Relaxed crystal structures

Cs5U2S4ICl8 (Immm), relaxed in r2SCAN+rVV10:
{"group": "Immm", "cell": {"a": 7.456, "b": 10.421, "c": 17.263}, "sites": [["Cs", "2a", 0, 0, 0], ["Cs", "8l", 0, 0.2594, 0.3372], ["U", "4j", 0.5, 0, 0.3901], ["S", "8n", 0.2433, 0.401, 0], ["I", "2b", 0, 0.5, 0.5], ["Cl", "8l", 0, 0.2423, 0.1379], ["Cl", "8m", 0.2583, 0, 0.2745]]}

Cs2AgUCl6 (Fm-3m), relaxed in r2SCAN+rVV10:
{"group": "Fm-3m", "cell": {"a": 10.831}, "sites": [["Cs", "8c", 0.25, 0.25, 0.25], ["U", "4a", 0, 0, 0], ["Ag", "4b", 0.5, 0.5, 0.5], ["Cl", "24e", 0.2518, 0, 0]]}

CsAgLaCl5 (Ima2), relaxed in r2SCAN+rVV10:
{"group": "Ima2", "cell": {"a": 7.348, "b": 10.69, "c": 11.322}, "sites": [["Cs", "4b", 0.25, 0.2065, 0], ["Ag", "4b", 0.25, 0.5281, 0.144], ["La", "4b", 0.25, 0.6517, 0.7879], ["Cl", "4a", 0, 0, 0.1575], ["Cl", "4a", 0, 0, 0.4471], ["Cl", "4b", 0.25, 0.7239, 0.5076], ["Cl", "8c", 0.0153, 0.1646, 0.7434]]}

CsAgLaBrCl4 (Ima2), relaxed in r2SCAN+rVV10:
{"group": "Ima2", "cell": {"a": 7.463, "b": 10.866, "c": 11.27}, "sites": [["Cs", "4b", 0.25, 0.2037, 0], ["Ag", "4b", 0.25, 0.5255, 0.1504], ["La", "4b", 0.25, 0.6561, 0.7785], ["Cl", "4a", 0, 0, 0.1545], ["Br", "4a", 0, 0, 0.4505], ["Cl", "4b", 0.25, 0.721, 0.505], ["Cl", "8c", 0.0146, 0.1642, 0.7432]]}

Cs2Ag2La2BrCl9 (C2), relaxed in r2SCAN+rVV10:
{"group": "I2", "cell": {"a": 10.789, "b": 11.322, "c": 7.401, "beta": 91.57}, "sites": [["Cs", "4c", 0.204, 0, 0.2468], ["Ag", "4c", 0.528, 0.1458, 0.242], ["La", "4c", 0.6539, 0.7835, 0.2473], ["Cl", "2a", 0, 0.161, 0], ["Cl", "2b", 0, 0.1516, 0.5], ["Br", "2a", 0, 0.4563, 0], ["Cl", "2b", 0, 0.4407, 0.5], ["Cl", "4c", 0.7229, 0.5062, 0.2526], ["Cl", "4c", 0.1661, 0.7446, 0.0086], ["Cl", "4c", 0.1632, 0.742, 0.4789]]}

Cs2Ag2La2BrCl9 (C2), relaxed in r2SCAN:
{"group": "I2", "cell": {"a": 10.85, "b": 11.624, "c": 7.427, "beta": 92.33}, "sites": [["Cs", "4c", 0.1964, 0, 0.2469], ["Ag", "4c", 0.5325, 0.1435, 0.2392], ["La", "4c", 0.6537, 0.7906, 0.2488], ["Cl", "2a", 0, 0.1711, 0], ["Cl", "2b", 0, 0.1606, 0.5], ["Br", "2a", 0, 0.4613, 0], ["Cl", "2b", 0, 0.4432, 0.5], ["Cl", "4c", 0.7212, 0.5031, 0.251], ["Cl", "4c", 0.1691, 0.7445, 0.0021], ["Cl", "4c", 0.1646, 0.7395, 0.4766]]}
